Relaxed structures: Fddd TiSi2(010) on F-43m SiC(110)

4 cells of TiSi2(010) on 6 of SiC(110), with [001] along [001]; the film is strained by +2.3% and −3.4% in the plane and +0.1% along its normal. The learned potential PET-MAD placed the film on the substrate, for up to three pairs of terminations. DFT then relaxed up to 6 Å on each side of the interface, with the rest of the substrate held and the rest of the film rigid, and the same atoms of each slab alone.

The interface (72 C, 120 Si and 24 Ti atoms), relaxed in r2SCAN+rVV10:
216
Lattice="0 8.7007 0 -9.2285 0 0 0 0 43.2" pbc="T T F"
C -6.155 1.129 6.728
C -3.079 1.129 6.728
C -0.002 1.129 6.728
C -6.155 5.479 6.728
C -3.079 5.479 6.728
C -0.002 5.479 6.728
Si -7.694 1.952 6.965
Si -4.618 1.952 6.965
Si -1.542 1.952 6.965
Si -7.694 6.303 6.965
Si -4.618 6.303 6.965
Si -1.542 6.303 6.965
Si -6.154 0.003 8.197
Si -3.077 0.003 8.197
Si -0.001 0.003 8.197
C -7.692 3.291 8.234
C -4.616 3.291 8.234
C -1.54 3.291 8.234
Si -6.154 4.353 8.197
Si -3.077 4.353 8.197
Si -0.001 4.353 8.197
C -7.692 7.641 8.234
C -4.616 7.641 8.234
C -1.54 7.641 8.234
C -6.154 1.085 9.779
C -3.078 1.085 9.779
C -0.002 1.085 9.779
Si -7.692 2.173 9.805
Si -4.616 2.173 9.805
Si -1.539 2.173 9.805
C -6.154 5.435 9.779
C -3.078 5.435 9.779
C -0.002 5.435 9.779
Si -7.692 6.523 9.805
Si -4.616 6.523 9.805
Si -1.539 6.523 9.805
Si -6.153 0.003 11.319
Si -3.077 0.003 11.319
Si -0.001 0.003 11.319
C -7.692 3.267 11.323
C -4.616 3.267 11.323
C -1.54 3.267 11.323
Si -6.153 4.353 11.319
Si -3.077 4.353 11.319
Si -0.001 4.353 11.319
C -7.692 7.617 11.323
C -4.616 7.617 11.323
C -1.54 7.617 11.323
C -6.152 1.088 12.858
C -3.076 1.088 12.858
C 0 1.088 12.858
Si -7.69 2.175 12.858
Si -4.614 2.175 12.858
Si -1.538 2.175 12.858
C -6.152 5.438 12.858
C -3.076 5.438 12.858
C 0 5.438 12.858
Si -7.69 6.526 12.858
Si -4.614 6.526 12.858
Si -1.538 6.526 12.858
Si -6.152 0 14.396
Si -3.076 0 14.396
Si 0 0 14.396
C -7.69 3.263 14.396
C -4.614 3.263 14.396
C -1.538 3.263 14.396
Si -6.152 4.35 14.396
Si -3.076 4.35 14.396
Si 0 4.35 14.396
C -7.69 7.613 14.396
C -4.614 7.613 14.396
C -1.538 7.613 14.396
C -6.152 1.088 15.934
C -3.076 1.088 15.934
C 0 1.088 15.934
Si -7.69 2.175 15.934
Si -4.614 2.175 15.934
Si -1.538 2.175 15.934
C -6.152 5.438 15.934
C -3.076 5.438 15.934
C 0 5.438 15.934
Si -7.69 6.526 15.934
Si -4.614 6.526 15.934
Si -1.538 6.526 15.934
Si -6.152 0 17.472
Si -3.076 0 17.472
Si 0 0 17.472
C -7.69 3.263 17.472
C -4.614 3.263 17.472
C -1.538 3.263 17.472
Si -6.152 4.35 17.472
Si -3.076 4.35 17.472
Si 0 4.35 17.472
C -7.69 7.613 17.472
C -4.614 7.613 17.472
C -1.538 7.613 17.472
C -9.225 1.082 19.012
C -6.152 1.092 19.002
C -3.081 1.093 19.003
Si -7.694 2.182 19.024
Si -4.617 2.183 19.015
Si -1.532 2.174 19.004
C -9.227 5.446 19.007
C -6.157 5.436 19.022
C -3.075 5.439 19.003
Si -7.689 6.526 19.018
Si -4.616 6.518 19.012
Si -1.54 6.53 19.017
Si -3.086 0 20.534
C -1.524 3.275 20.526
Si -3.064 4.35 20.535
Si -6.144 8.697 20.524
C -7.697 3.265 20.572
C -4.621 3.292 20.554
Si -9.225 4.377 20.555
Si -6.169 4.354 20.579
C -7.679 7.615 20.566
C -4.616 7.593 20.558
C -1.552 7.618 20.556
Si -0.001 8.689 20.554
C -6.135 1.109 22.033
C -3.093 1.145 22.019
Si -1.526 2.168 22.036
C 0.001 1.072 22.074
Si -7.709 2.176 22.14
Si -4.617 2.223 22.087
C -3.061 5.407 22.083
C -0.011 5.524 22.084
Si -4.61 6.468 22.097
Si -7.672 6.552 22.129
Si -1.565 6.58 22.139
C -6.162 5.423 22.153
Si -6.044 0.002 23.487
Si -9.222 4.348 23.523
Si -3.164 0.106 23.555
C -7.749 3.239 23.617
C -1.492 3.217 23.561
Si -3.015 4.288 23.605
C -4.542 7.543 23.616
C -1.608 7.704 23.644
Si -0.03 0.039 23.666
C -4.643 3.197 23.742
Si -6.258 4.307 23.744
C -7.657 7.676 23.733
Si -4.633 1.658 25.009
Si -0.767 2.137 25.017
Si -3.559 6.557 25.021
Si -7.612 6.326 25.112
Ti -1.65 8.435 25.695
Ti -8.299 4.049 25.754
Ti -4.102 4.122 25.825
Ti -6.192 8.388 25.853
Si -7.352 1.808 26.497
Si -0.464 6.269 26.485
Si -2.736 1.969 26.599
Si -5.177 6.222 26.73
Si -1.613 4.157 26.925
Si -8.576 8.47 27.005
Si -3.89 8.474 27.067
Si -6.258 4.123 27.196
Ti -5.055 1.939 27.724
Ti -0.442 1.996 27.717
Ti -2.755 6.292 27.721
Ti -7.408 6.331 27.81
Si -1.598 8.489 28.54
Si -8.527 4.137 28.563
Si -3.916 4.116 28.555
Si -6.221 8.489 28.561
Si -0.475 6.314 29.05
Si -2.758 1.948 29.096
Si -7.384 1.971 29.055
Si -5.062 6.309 29.161
Ti -1.611 4.13 29.8
Ti -8.528 8.473 29.814
Ti -3.909 8.488 29.833
Ti -6.225 4.126 29.863
Si -5.071 1.95 30.582
Si -0.457 1.95 30.582
Si -7.378 6.301 30.582
Si -2.764 6.301 30.582
Si -8.53 4.125 31.177
Si -3.916 4.125 31.177
Si -6.223 8.475 31.177
Si -1.609 8.475 31.177
Ti -7.377 1.949 31.9
Ti -2.763 1.949 31.9
Ti -5.07 6.299 31.9
Ti -0.456 6.299 31.9
Si -6.226 4.123 32.602
Si -1.612 4.123 32.602
Si -8.533 8.473 32.602
Si -3.919 8.473 32.602
Si -5.064 1.947 33.185
Si -0.449 1.947 33.185
Si -7.371 6.297 33.185
Si -2.757 6.297 33.185
Ti -8.527 4.131 33.933
Ti -3.912 4.131 33.933
Ti -6.219 8.482 33.933
Ti -1.605 8.482 33.933
Si -7.402 1.948 34.711
Si -2.788 1.948 34.711
Si -5.095 6.298 34.711
Si -0.481 6.298 34.711
Si -6.142 4.162 35.083
Si -1.528 4.162 35.083
Si -8.449 8.512 35.083
Si -3.835 8.512 35.083
Ti -5.123 1.896 35.976
Ti -0.509 1.896 35.976
Ti -7.431 6.246 35.976
Ti -2.816 6.246 35.976
Si -7.832 3.575 36.562
Si -3.218 3.575 36.562
Si -5.525 7.925 36.562
Si -0.911 7.925 36.562

The strained slab of Fddd TiSi2(010) alone (48 Si and 24 Ti atoms), relaxed in r2SCAN+rVV10:
72
Lattice="0 8.7007 0 -9.2285 0 0 0 0 25.6" pbc="T T F"
Si -8.695 1.004 7.082
Si -4.081 1.004 7.082
Si -7.2 6.011 7.112
Si -2.586 6.011 7.112
Ti -8.517 3.955 7.698
Ti -3.903 3.955 7.698
Ti -6.247 8.339 7.677
Ti -1.633 8.339 7.677
Si -4.991 6.173 8.367
Si -0.377 6.173 8.367
Si -7.224 1.931 8.59
Si -2.61 1.931 8.59
Si -6.189 4.083 8.872
Si -1.575 4.083 8.872
Si -8.561 8.256 9.006
Si -3.947 8.256 9.006
Ti -5.011 1.828 9.689
Ti -0.396 1.828 9.689
Ti -7.343 6.191 9.771
Ti -2.729 6.191 9.771
Si -8.494 4.01 10.442
Si -3.88 4.01 10.442
Si -6.185 8.358 10.47
Si -1.571 8.358 10.47
Si -5.027 6.19 11.037
Si -0.413 6.19 11.037
Si -7.328 1.84 11.075
Si -2.714 1.84 11.075
Ti -6.188 4.023 11.736
Ti -1.574 4.023 11.736
Ti -8.491 8.374 11.75
Ti -3.877 8.374 11.75
Si -5.032 1.842 12.514
Si -0.418 1.842 12.514
Si -7.339 6.192 12.514
Si -2.725 6.192 12.514
Si -8.491 4.016 13.109
Si -3.877 4.016 13.109
Si -6.184 8.367 13.109
Si -1.57 8.367 13.109
Ti -7.338 1.84 13.833
Ti -2.724 1.84 13.833
Ti -5.031 6.19 13.833
Ti -0.417 6.19 13.833
Si -6.187 4.014 14.535
Si -1.573 4.014 14.535
Si -8.494 8.364 14.535
Si -3.88 8.364 14.535
Si -5.025 1.838 15.118
Si -0.411 1.838 15.118
Si -7.332 6.188 15.118
Si -2.718 6.188 15.118
Ti -8.488 4.023 15.866
Ti -3.873 4.023 15.866
Ti -6.181 8.373 15.866
Ti -1.566 8.373 15.866
Si -7.363 1.839 16.644
Si -2.749 1.839 16.644
Si -5.056 6.189 16.644
Si -0.442 6.189 16.644
Si -6.103 4.053 17.016
Si -1.489 4.053 17.016
Si -8.41 8.403 17.016
Si -3.796 8.403 17.016
Ti -5.085 1.787 17.909
Ti -0.47 1.787 17.909
Ti -7.392 6.137 17.909
Ti -2.777 6.137 17.909
Si -7.793 3.466 18.495
Si -3.179 3.466 18.495
Si -5.486 7.816 18.495
Si -0.872 7.816 18.495
